Relaxed structures from a DFT study of an O vacancy near the interface of SiO2 on Si3N4

They can include metastable forms and reference structures, such as a clean host or a free molecule. Learned potentials proposed many of the starting structures, and made any amorphous part.

A periodic cell (H11N81O74Si97, charge +2), relaxed in HSE06:
263
Lattice="11.3 0 0 0 11.3 0 0.0291 0.0511 25.4063" pbc="T T T"
Si 1.003 8.041 0.001
O 6.293 10.148 0.142
Si 6.873 8.635 0.248
N 1.747 6.557 0.264
O 8.983 5.91 0.387
N 10.683 7.906 0.427
Si 3.238 9.763 0.358
O 10.475 10.605 0.387
O 11.12 2.639 0.542
Si 9.576 2.113 0.618
O 4.928 5.912 0.714
N 4.215 8.401 0.816
Si 1.136 1.716 0.875
N 1.685 9.324 0.897
Si 3.363 3.825 1.078
Si 6.053 4.801 1.069
N 3.797 11.167 1.117
O 2.497 2.468 1.22
N 8.37 3.077 1.294
Si 5.529 10.93 1.299
Si 10 6.626 1.413
N 6.266 1.073 1.586
N 4.979 3.507 1.576
N 6.636 7.97 1.825
N 9.224 0.83 1.883
N 11.199 5.493 1.945
Si 1.516 6.126 1.885
Si 10.588 11.111 1.975
Si 7.76 1.618 2.105
N 0.665 0.856 2.247
N 2.67 4.9 2.204
N 7.068 5.282 2.398
Si 5.059 8.447 2.392
Si 5.465 2.206 2.639
Si 1.321 9.201 2.597
Si 8.037 3.914 2.768
N 5.232 10.084 2.818
Si 7.391 6.913 2.949
N 9.148 7.096 2.896
N 10.989 9.737 2.895
Si 3.771 11.036 2.903
N 1.489 7.53 3.017
H 10.289 9.012 2.999
N 7.013 2.615 3.366
Si 10.99 4.62 3.422
H 3.602 6.957 3.474
N 2.402 10.184 3.53
N 4.274 1.312 3.579
N 0.9 3.424 3.666
N 9.49 3.867 3.717
N 4.417 7.511 3.682
Si 0.718 1.707 3.816
Si 2.41 4.243 3.764
H 9.738 1.89 4.11
N 10.478 1.301 4.455
Si 9.666 6.716 4.537
N 2.451 5.674 4.64
N 11.178 5.996 4.605
N 6.832 7.381 4.567
Si 1.363 6.912 4.675
N 1.967 1.158 4.896
N 3.444 3.541 4.938
Si 3.53 1.882 5.083
N 8.446 5.565 5.111
Si 1.899 10.738 5.112
H 7.389 2.491 5.21
Si 5.252 7.218 5.154
Si 9.035 4.027 5.44
N 0.336 10.441 5.691
Si 10.297 0.337 5.798
N 9.278 7.789 5.843
N 8.066 2.718 5.946
Si 3.31 5.001 5.906
Si 7.794 6.863 5.916
N 4.866 5.681 6.004
N 1.884 7.694 6.161
N 3.076 10.165 6.25
H 10.891 4.959 6.337
N 8.943 10.698 6.288
H 5.563 10.681 6.428
N 5.079 8.295 6.54
N 10.194 4.284 6.627
N 4.194 1.553 6.657
Si 3.369 8.538 6.771
Si 9.315 9.096 6.897
Si 4.292 11.152 6.968
N 10.74 0.874 7.342
N 2.278 5.18 7.322
Si 5.791 5.294 7.419
N 7.003 6.576 7.388
Si 0.365 10.665 7.397
Si 7.481 2.508 7.545
N 6.077 3.568 7.634
Si 1.841 6.807 7.705
Si 6.34 8.162 7.842
N 7.716 9.18 7.75
Si 8.005 10.916 7.758
N 6.814 0.886 7.914
N 10.781 9.304 7.966
Si 4.697 2.566 8.058
N 1.636 0.234 8.171
Si 10.267 3.811 8.232
N 0.599 3.179 8.277
N 3.168 7.714 8.298
Si 0.539 1.52 8.435
N 8.932 2.742 8.515
Si 1.979 4.084 8.6
N 4.23 10.878 8.7
N 3.282 3.101 8.849
N 4.903 5.572 8.839
N 0.617 6.978 8.934
Si 5.683 0.398 9.229
N 8.89 11.206 9.209
Si 0.28 8.628 9.309
Si 4.303 7.054 9.418
Si 2.62 11 9.442
N 5.619 8.187 9.455
Si 9.41 1.505 9.613
N 10.25 4.878 9.571
H 5.294 5.028 9.599
N 5.12 1.891 9.687
N 1.729 9.581 9.896
N 11.098 1.321 10.016
H 9.364 4.969 10.046
N 1.746 4.851 10.142
Si 0.279 5.757 10.178
N 6.475 10.686 10.317
Si 3.598 2.333 10.385
N 2.438 1.035 10.685
Si 8.062 11.206 10.691
Si 5.875 9.171 10.84
N 10.946 8.712 10.905
N 8.454 1.602 11.025
N 3.876 6.542 11.02
H 8.831 7.074 11.042
Si 2.967 5.058 11.322
Si 0.7 0.91 11.384
Si 1.2 9.255 11.486
N 3.761 3.531 11.664
N 11.204 6.269 11.821
Si 10.014 7.56 11.763
O 7.05 8.751 11.924
N 4.479 9.218 11.926
N 8.72 10.766 12.243
Si 3.797 7.668 12.313
N 0.948 10.731 12.308
N 2.068 8.055 12.437
Si 9.104 1.169 12.521
N 10.773 1.666 12.685
O 2.272 5.433 12.762
O 5.755 4.782 12.882
Si 1.189 6.631 12.905
Si 7.456 9.931 13.001
Si 4.697 3.561 13.142
N 6.113 11.063 13.072
N 9.671 8.191 13.323
Si 4.608 10.271 13.336
O 5.567 2.266 13.486
H 10.208 9.036 13.484
O 3.234 11.127 13.616
N 4.725 7.062 13.735
O 8.146 1.601 13.785
Si 6.09 5.99 13.902
O 7.541 6.766 13.928
Si 1.654 10.77 13.852
Si 6.58 1.14 13.975
O 1.504 2.897 13.962
Si 0.219 1.963 14.15
O 0.853 6.853 14.496
Si 8.489 7.966 14.531
O 3.817 3.707 14.556
O 0.793 0.558 14.721
O 1.434 9.441 14.712
N 7.619 9.447 14.659
N 4.879 9.553 14.902
Si 2.473 3.172 15.242
Si 4.565 7.92 15.223
O 6.248 5.174 15.317
Si 1.55 8.003 15.419
O 6.421 0.543 15.494
O 10.764 2.789 15.515
Si 6.321 10.191 15.612
O 3.078 7.642 15.768
O 9.217 7.758 15.973
O 1.613 4.334 16.098
O 2.507 1.826 16.204
O 5.66 7.398 16.332
Si 0.084 4.326 16.554
O 10.476 5.616 16.653
Si 6.373 5.978 16.707
O 0.874 8.148 16.877
Si 10.464 2.078 17.069
O 8.914 1.815 17.21
Si 9.373 6.742 17.206
O 6.199 9.926 17.218
Si 1.808 0.814 17.337
O 0.175 0.89 17.301
O 7.883 6.098 17.328
O 2.057 10.493 17.454
O 11.01 3.409 17.828
O 5.517 5.16 17.773
Si 1.304 9.162 18.07
O 4.674 2.788 18.384
O 6.981 0.65 18.57
Si 7.988 1.859 18.554
O 9.876 7.389 18.635
Si 5.94 10.739 18.59
O 2.333 1.488 18.706
O 7.232 3.274 18.66
O 11.194 9.635 18.726
O 4.506 0.156 18.812
Si 5.749 3.935 18.773
Si 3.88 1.61 19.153
O 2.147 8.284 19.178
Si 10.142 8.741 19.566
O 9.023 1.571 19.751
O 8.691 9.365 19.84
O 6.164 9.776 19.878
O 5.557 4.575 20.225
O 3.694 6.497 20.627
Si 2.386 7.461 20.571
O 3.892 2.051 20.7
O 1.134 6.423 20.849
Si 7.45 9.676 20.853
O 1.834 3.822 21.057
O 10.848 8.839 21.095
Si 8.933 0.96 21.242
Si 4.759 5.453 21.314
O 10.288 0.105 21.495
O 7.736 11.178 21.473
Si 3.099 3.032 21.704
Si 0.956 5.038 21.706
O 2.576 8.681 21.679
O 10.75 4.418 21.819
O 7.305 8.523 21.976
O 5.819 6.331 22.12
O 8.921 2.294 22.154
O 4.043 4.267 22.21
Si 10.823 10.063 22.169
O 1.107 10.761 22.666
O 2.543 1.936 22.788
Si 10.072 3.266 22.765
Si 6.873 7.247 22.926
O 11.27 2.172 23.096
Si 2.181 9.399 23.05
O 1.481 5.383 23.201
O 8.146 6.294 23.298
Si 1.234 1.23 23.369
O 10.102 9.61 23.507
O 1.163 8.42 23.808
O 3.687 6.753 23.949
O 9.358 4.058 23.983
O 3.276 9.923 24.087
Si 2.492 5.728 24.403
N 6.174 7.757 24.401
Si 8.346 5.227 24.526
H 9.227 1.583 24.734
O 1.401 0.888 24.908
O 3.106 4.348 24.959
O 6.895 4.705 25.044
Si 4.728 7.22 25.127
Si 9.932 9.318 25.116
O 8.424 8.914 25.296

A periodic cell (H11N81O74Si97, charge +2), relaxed in HSE06:
263
Lattice="11.3 0 0 0 11.3 0 0.0291 0.0511 25.4063" pbc="T T T"
Si 0.998 8.062 0.011
O 6.286 10.167 0.151
N 1.741 6.578 0.273
Si 6.866 8.655 0.266
O 8.962 5.954 0.4
N 10.681 7.925 0.445
Si 3.231 9.782 0.369
O 10.474 10.629 0.403
Si 9.573 2.139 0.632
O 11.116 2.669 0.567
O 4.922 5.929 0.72
N 4.208 8.42 0.827
Si 1.131 1.742 0.891
N 1.679 9.342 0.908
Si 3.359 3.846 1.083
Si 6.049 4.82 1.073
N 3.792 11.186 1.124
O 2.497 2.487 1.23
N 8.358 3.098 1.299
Si 5.523 10.948 1.308
Si 9.994 6.646 1.427
N 6.26 1.091 1.591
N 4.975 3.526 1.578
N 6.627 7.985 1.839
N 9.221 0.855 1.894
N 11.191 5.505 1.948
Si 1.508 6.141 1.893
Si 10.585 11.134 1.991
Si 7.753 1.637 2.11
N 2.663 4.917 2.21
N 0.665 0.871 2.256
N 7.061 5.298 2.404
Si 5.051 8.463 2.404
Si 5.457 2.223 2.643
Si 1.313 9.214 2.607
Si 8.029 3.931 2.777
N 5.226 10.101 2.826
N 9.143 7.109 2.908
N 10.983 9.755 2.904
Si 3.764 11.051 2.909
Si 7.385 6.927 2.958
N 1.48 7.542 3.029
H 10.28 9.034 3.022
N 7.004 2.632 3.373
Si 10.987 4.624 3.423
H 3.595 6.971 3.482
N 2.399 10.195 3.533
N 4.267 1.326 3.582
N 0.898 3.431 3.67
N 9.489 3.868 3.718
N 4.411 7.522 3.692
Si 0.718 1.713 3.828
Si 2.407 4.251 3.769
H 9.736 1.888 4.115
N 10.477 1.299 4.458
Si 9.662 6.712 4.542
N 2.45 5.681 4.647
N 11.175 5.995 4.608
N 6.828 7.385 4.577
Si 1.358 6.915 4.685
N 1.964 1.16 4.908
N 3.44 3.544 4.941
Si 3.527 1.886 5.09
N 8.438 5.559 5.109
Si 1.899 10.737 5.118
H 7.389 2.491 5.208
Si 5.248 7.218 5.161
Si 9.035 4.024 5.444
N 0.336 10.427 5.686
Si 10.296 0.323 5.793
N 8.067 2.712 5.944
Si 3.309 5 5.911
Si 7.79 6.855 5.921
N 9.277 7.776 5.85
N 4.866 5.677 6.006
N 1.879 7.688 6.176
N 3.078 10.154 6.246
H 10.884 4.964 6.344
N 8.94 10.683 6.277
H 5.565 10.679 6.407
N 5.075 8.288 6.55
N 10.19 4.287 6.635
N 4.193 1.546 6.658
Si 3.365 8.53 6.783
Si 9.311 9.085 6.898
Si 4.297 11.143 6.96
N 10.739 0.86 7.334
N 2.28 5.168 7.327
Si 5.791 5.281 7.42
N 7.002 6.563 7.391
Si 0.362 10.648 7.393
Si 7.483 2.497 7.543
N 6.078 3.555 7.634
Si 1.841 6.793 7.714
N 7.709 9.167 7.74
Si 7.997 10.902 7.743
Si 6.337 8.147 7.844
N 6.812 0.874 7.908
N 10.777 9.287 7.962
Si 4.699 2.554 8.062
N 1.641 0.215 8.154
Si 10.268 3.799 8.235
N 0.602 3.166 8.272
N 3.171 7.695 8.307
Si 0.547 1.505 8.42
N 8.937 2.725 8.507
Si 1.98 4.071 8.604
N 4.234 10.859 8.689
N 4.903 5.551 8.839
N 3.284 3.088 8.855
N 0.611 6.956 8.936
Si 5.684 0.379 9.225
N 8.891 11.178 9.187
Si 0.272 8.607 9.303
Si 4.308 7.031 9.424
Si 2.62 10.978 9.428
N 5.624 8.162 9.458
Si 9.421 1.473 9.588
N 10.249 4.86 9.584
H 5.292 5.003 9.596
N 5.12 1.871 9.687
N 1.726 9.556 9.876
N 11.106 1.284 9.988
N 1.748 4.838 10.147
H 9.377 4.905 10.087
Si 0.278 5.74 10.189
N 6.48 10.661 10.306
Si 3.596 2.31 10.386
N 2.439 1.009 10.671
Si 8.069 11.181 10.671
Si 5.887 9.146 10.838
N 10.949 8.683 10.904
N 8.463 1.574 10.999
N 3.891 6.513 11.029
H 8.832 7.051 11.064
Si 2.968 5.037 11.328
Si 0.695 0.866 11.365
Si 1.214 9.218 11.471
N 3.754 3.506 11.671
N 11.208 6.248 11.84
Si 10.018 7.54 11.777
O 7.061 8.732 11.926
N 4.495 9.188 11.925
N 8.735 10.737 12.22
Si 3.807 7.645 12.319
N 0.987 10.687 12.287
N 2.078 8.022 12.425
Si 9.122 1.141 12.489
N 10.808 1.581 12.627
O 2.278 5.411 12.772
O 5.737 4.765 12.919
Si 1.198 6.612 12.919
Si 7.469 9.923 12.992
N 6.131 11.055 13.053
Si 4.673 3.544 13.158
N 9.681 8.171 13.342
Si 4.639 10.256 13.32
O 5.547 2.254 13.51
H 10.216 9.019 13.495
O 3.288 11.139 13.566
O 8.147 1.588 13.735
N 4.726 7.053 13.756
Si 1.723 10.746 13.811
Si 6.088 5.977 13.929
Si 6.589 1.135 13.955
O 1.38 2.955 14.034
O 7.54 6.757 13.953
Si 0.183 1.874 14.129
O 0.885 6.851 14.522
Si 8.483 7.969 14.539
O 3.763 3.699 14.556
O 0.898 0.527 14.683
O 1.543 9.422 14.69
N 7.622 9.451 14.657
N 4.887 9.554 14.902
Si 4.577 7.924 15.238
O 10.507 2.434 15.316
Si 2.411 3.197 15.251
O 6.253 5.176 15.354
Si 1.59 8.011 15.436
O 6.435 0.546 15.478
Si 6.325 10.202 15.616
O 3.105 7.621 15.821
O 9.201 7.797 15.998
O 2.46 1.891 16.243
O 1.618 4.418 16.162
O 5.691 7.422 16.341
Si 6.382 5.999 16.732
Si 0.213 4.613 16.836
Si 10.385 2.06 16.888
O 10.607 5.866 16.924
O 0.883 8.211 16.877
O 8.863 1.821 17.244
O 6.195 9.966 17.231
O 0.138 0.947 17.318
Si 9.329 6.882 17.304
Si 1.757 0.869 17.362
O 7.894 6.131 17.367
O 2.041 10.552 17.473
O 10.908 3.428 17.664
O 5.516 5.202 17.803
Si 1.294 9.222 18.082
O 4.655 2.828 18.396
O 6.94 0.701 18.615
Si 7.972 1.893 18.59
Si 5.917 10.78 18.602
O 2.304 1.54 18.729
O 7.22 3.314 18.694
O 9.774 7.536 18.728
O 11.188 9.707 18.74
O 4.474 0.189 18.813
Si 5.737 3.966 18.797
Si 3.858 1.647 19.16
O 2.125 8.328 19.188
Si 10.117 8.883 19.621
O 8.985 1.61 19.804
O 8.688 9.545 19.902
O 6.141 9.824 19.9
O 5.532 4.61 20.244
O 3.676 6.542 20.638
Si 2.37 7.51 20.582
O 3.88 2.091 20.709
O 1.118 6.465 20.853
Si 7.414 9.766 20.898
O 1.824 3.869 21.054
O 10.846 8.926 21.125
Si 8.881 1.021 21.298
Si 4.742 5.499 21.328
O 7.665 11.262 21.546
O 10.235 0.168 21.572
Si 3.088 3.075 21.71
Si 0.946 5.08 21.716
O 2.558 8.728 21.689
O 10.74 4.463 21.822
O 7.293 8.578 21.991
O 5.808 6.383 22.12
O 8.892 2.365 22.195
O 4.022 4.314 22.224
Si 10.802 10.13 22.219
O 1.089 10.809 22.69
O 2.529 1.983 22.796
Si 10.064 3.32 22.784
Si 6.864 7.292 22.933
O 11.262 2.227 23.111
Si 2.164 9.438 23.065
O 1.474 5.419 23.208
O 8.136 6.335 23.301
Si 1.222 1.28 23.383
O 10.085 9.631 23.539
O 1.151 8.451 23.819
O 9.372 4.119 24.007
O 3.683 6.777 23.958
O 3.266 9.952 24.098
Si 2.488 5.752 24.412
N 6.168 7.783 24.414
Si 8.337 5.272 24.535
H 9.236 1.615 24.742
O 1.392 0.925 24.917
O 3.096 4.368 24.965
O 6.889 4.734 25.045
Si 4.724 7.242 25.137
Si 9.925 9.339 25.146
O 8.419 8.935 25.332

A periodic cell (H11N81O74Si97, charge +1, net moment 1 μB), relaxed in HSE06:
263
Lattice="11.3 0 0 0 11.3 0 0.0291 0.0511 25.4063" pbc="T T T"
Si 0.998 8.062 0.006
O 6.286 10.166 0.15
N 1.741 6.578 0.272
Si 6.864 8.653 0.26
O 8.954 5.958 0.399
N 10.68 7.925 0.441
Si 3.228 9.783 0.363
O 10.471 10.626 0.4
Si 9.571 2.143 0.629
O 11.114 2.672 0.57
O 4.92 5.932 0.723
N 4.206 8.421 0.824
Si 1.129 1.741 0.884
N 1.678 9.341 0.907
Si 3.356 3.846 1.082
Si 6.046 4.821 1.073
N 3.791 11.185 1.122
O 2.495 2.486 1.228
N 8.356 3.099 1.301
Si 5.522 10.946 1.306
Si 9.992 6.646 1.421
N 6.259 1.09 1.59
N 4.973 3.526 1.578
N 6.625 7.985 1.835
N 9.219 0.854 1.891
N 11.188 5.504 1.945
Si 1.505 6.141 1.89
Si 10.584 11.132 1.985
Si 7.752 1.637 2.109
N 2.659 4.915 2.209
N 0.665 0.87 2.25
N 7.059 5.297 2.405
Si 5.049 8.461 2.4
Si 5.455 2.222 2.641
Si 1.312 9.213 2.604
Si 8.028 3.931 2.779
N 5.226 10.099 2.824
N 9.142 7.11 2.903
N 10.981 9.754 2.9
Si 3.764 11.049 2.906
Si 7.384 6.927 2.955
N 1.478 7.541 3.028
H 10.279 9.034 3.018
N 7.001 2.632 3.372
Si 10.986 4.622 3.421
H 3.593 6.97 3.481
N 2.398 10.194 3.53
N 4.267 1.324 3.579
N 0.896 3.428 3.667
N 9.488 3.866 3.717
N 4.412 7.519 3.688
Si 0.717 1.71 3.823
Si 2.405 4.25 3.767
H 9.737 1.888 4.117
N 10.477 1.294 4.454
Si 9.662 6.712 4.538
N 2.45 5.679 4.645
N 11.175 5.994 4.604
N 6.828 7.386 4.573
Si 1.359 6.914 4.686
N 1.965 1.157 4.902
N 3.439 3.542 4.937
Si 3.527 1.884 5.089
N 8.437 5.559 5.102
Si 1.901 10.735 5.117
H 7.389 2.493 5.21
Si 5.248 7.216 5.16
Si 9.036 4.026 5.446
N 0.337 10.424 5.682
Si 10.298 0.32 5.792
N 9.278 7.776 5.844
N 8.07 2.712 5.943
Si 3.309 4.998 5.91
Si 7.791 6.856 5.917
N 4.868 5.673 6
N 1.88 7.686 6.174
N 3.082 10.15 6.24
N 8.941 10.681 6.273
H 10.873 4.981 6.357
H 5.565 10.678 6.4
N 5.077 8.286 6.545
N 10.184 4.296 6.64
N 4.195 1.544 6.652
Si 3.367 8.527 6.784
Si 9.313 9.084 6.896
Si 4.298 11.141 6.958
N 10.743 0.857 7.329
N 2.28 5.165 7.322
Si 5.794 5.276 7.416
N 7.003 6.56 7.384
Si 0.363 10.645 7.392
Si 7.487 2.492 7.544
N 6.082 3.551 7.628
Si 1.843 6.789 7.716
N 7.71 9.163 7.732
Si 7.999 10.899 7.745
Si 6.338 8.144 7.845
N 6.813 0.871 7.901
N 10.777 9.283 7.955
N 1.645 0.213 8.143
Si 4.7 2.55 8.063
Si 10.271 3.796 8.239
N 0.605 3.162 8.263
N 3.177 7.688 8.303
Si 0.551 1.501 8.421
N 8.943 2.717 8.505
Si 1.982 4.068 8.604
N 4.235 10.855 8.683
N 3.288 3.087 8.85
N 4.906 5.548 8.832
N 0.608 6.952 8.927
Si 5.686 0.374 9.224
N 8.892 11.172 9.185
Si 0.271 8.604 9.303
Si 4.313 7.025 9.428
Si 2.617 10.978 9.427
N 5.629 8.158 9.452
Si 9.427 1.465 9.59
N 10.251 4.86 9.582
H 5.286 4.993 9.589
N 5.122 1.867 9.68
N 1.725 9.552 9.862
N 11.111 1.276 9.982
N 1.753 4.841 10.14
H 9.399 4.854 10.122
Si 0.282 5.74 10.192
N 6.485 10.654 10.294
Si 3.597 2.308 10.389
N 2.439 1.008 10.658
Si 8.073 11.177 10.677
Si 5.894 9.14 10.84
N 10.949 8.68 10.899
N 8.471 1.569 10.996
N 3.902 6.503 11.025
H 8.838 7.047 11.053
Si 2.972 5.029 11.331
Si 0.689 0.865 11.378
Si 1.22 9.212 11.466
N 3.751 3.499 11.668
N 11.211 6.247 11.832
Si 10.018 7.536 11.777
O 7.078 8.727 11.911
N 4.504 9.177 11.917
N 8.744 10.733 12.217
Si 3.812 7.635 12.319
N 1.002 10.681 12.276
N 2.083 8.01 12.397
Si 9.134 1.139 12.494
N 10.82 1.575 12.621
O 2.279 5.409 12.765
O 5.717 4.75 12.933
Si 1.2 6.608 12.922
Si 7.486 9.908 12.995
N 6.145 11.039 13.039
Si 4.647 3.529 13.186
N 9.666 8.162 13.336
Si 4.65 10.248 13.314
O 5.535 2.234 13.492
H 10.226 8.988 13.519
O 3.306 11.14 13.534
O 8.137 1.589 13.715
N 4.717 7.047 13.755
Si 1.743 10.75 13.806
Si 6.586 1.127 13.943
Si 6.077 5.963 13.939
O 7.525 6.748 13.938
O 1.372 2.959 14.05
Si 0.183 1.879 14.146
O 0.886 6.878 14.504
O 3.744 3.684 14.558
Si 8.482 7.941 14.552
O 0.911 0.519 14.663
O 1.589 9.416 14.669
N 7.624 9.434 14.655
N 4.889 9.548 14.893
Si 4.572 7.919 15.241
O 10.448 2.357 15.282
Si 2.368 3.249 15.303
O 6.245 5.176 15.367
Si 1.593 8.012 15.438
O 6.438 0.535 15.464
Si 6.329 10.192 15.612
O 3.106 7.62 15.833
O 9.193 7.764 15.999
O 2.459 1.884 16.241
O 1.663 4.428 16.202
O 5.695 7.427 16.334
Si 6.39 6.006 16.743
Si 10.424 2.16 16.886
O 10.571 5.785 16.92
O 0.873 8.238 16.865
O 6.189 9.968 17.227
O 0.118 0.957 17.294
O 8.891 1.906 17.26
Si 0.508 4.791 17.322
Si 9.374 6.806 17.288
Si 1.729 0.892 17.353
O 7.883 6.139 17.385
O 2.032 10.569 17.478
O 11.005 3.431 17.688
O 5.505 5.222 17.811
Si 1.28 9.244 18.072
O 4.637 2.846 18.389
O 6.973 0.707 18.583
Si 7.989 1.923 18.579
Si 5.93 10.804 18.588
O 2.291 1.535 18.738
O 7.198 3.321 18.723
O 9.764 7.532 18.722
O 11.176 9.716 18.742
O 4.49 0.213 18.809
Si 5.721 3.978 18.792
Si 3.843 1.66 19.144
O 2.109 8.344 19.187
Si 10.106 8.868 19.597
O 8.968 1.627 19.824
O 8.689 9.55 19.913
O 6.142 9.845 19.892
O 5.509 4.615 20.247
O 3.662 6.556 20.641
Si 2.353 7.52 20.57
O 3.873 2.103 20.702
O 1.107 6.485 20.883
Si 7.409 9.773 20.89
O 1.805 3.871 21.063
O 10.838 8.925 21.118
Si 8.867 1.026 21.302
Si 4.722 5.505 21.322
O 10.224 0.178 21.586
O 7.659 11.26 21.562
Si 3.077 3.08 21.698
Si 0.933 5.087 21.712
O 2.555 8.738 21.686
O 10.725 4.472 21.83
O 7.275 8.582 21.987
O 5.792 6.381 22.126
O 8.879 2.361 22.219
O 4.001 4.324 22.227
Si 10.789 10.127 22.201
O 1.081 10.813 22.689
O 2.523 1.983 22.79
Si 10.056 3.322 22.783
Si 6.853 7.294 22.921
O 11.257 2.234 23.117
Si 2.156 9.445 23.056
O 1.457 5.411 23.217
O 8.126 6.337 23.299
Si 1.215 1.28 23.372
O 10.085 9.626 23.533
O 1.152 8.453 23.819
O 9.368 4.121 24.015
O 3.677 6.775 23.959
O 3.259 9.955 24.096
Si 2.481 5.749 24.405
N 6.165 7.782 24.412
Si 8.331 5.275 24.53
H 9.232 1.616 24.742
O 1.386 0.929 24.911
O 3.096 4.369 24.966
O 6.886 4.734 25.047
Si 4.72 7.241 25.133
Si 9.925 9.337 25.136
O 8.419 8.935 25.334
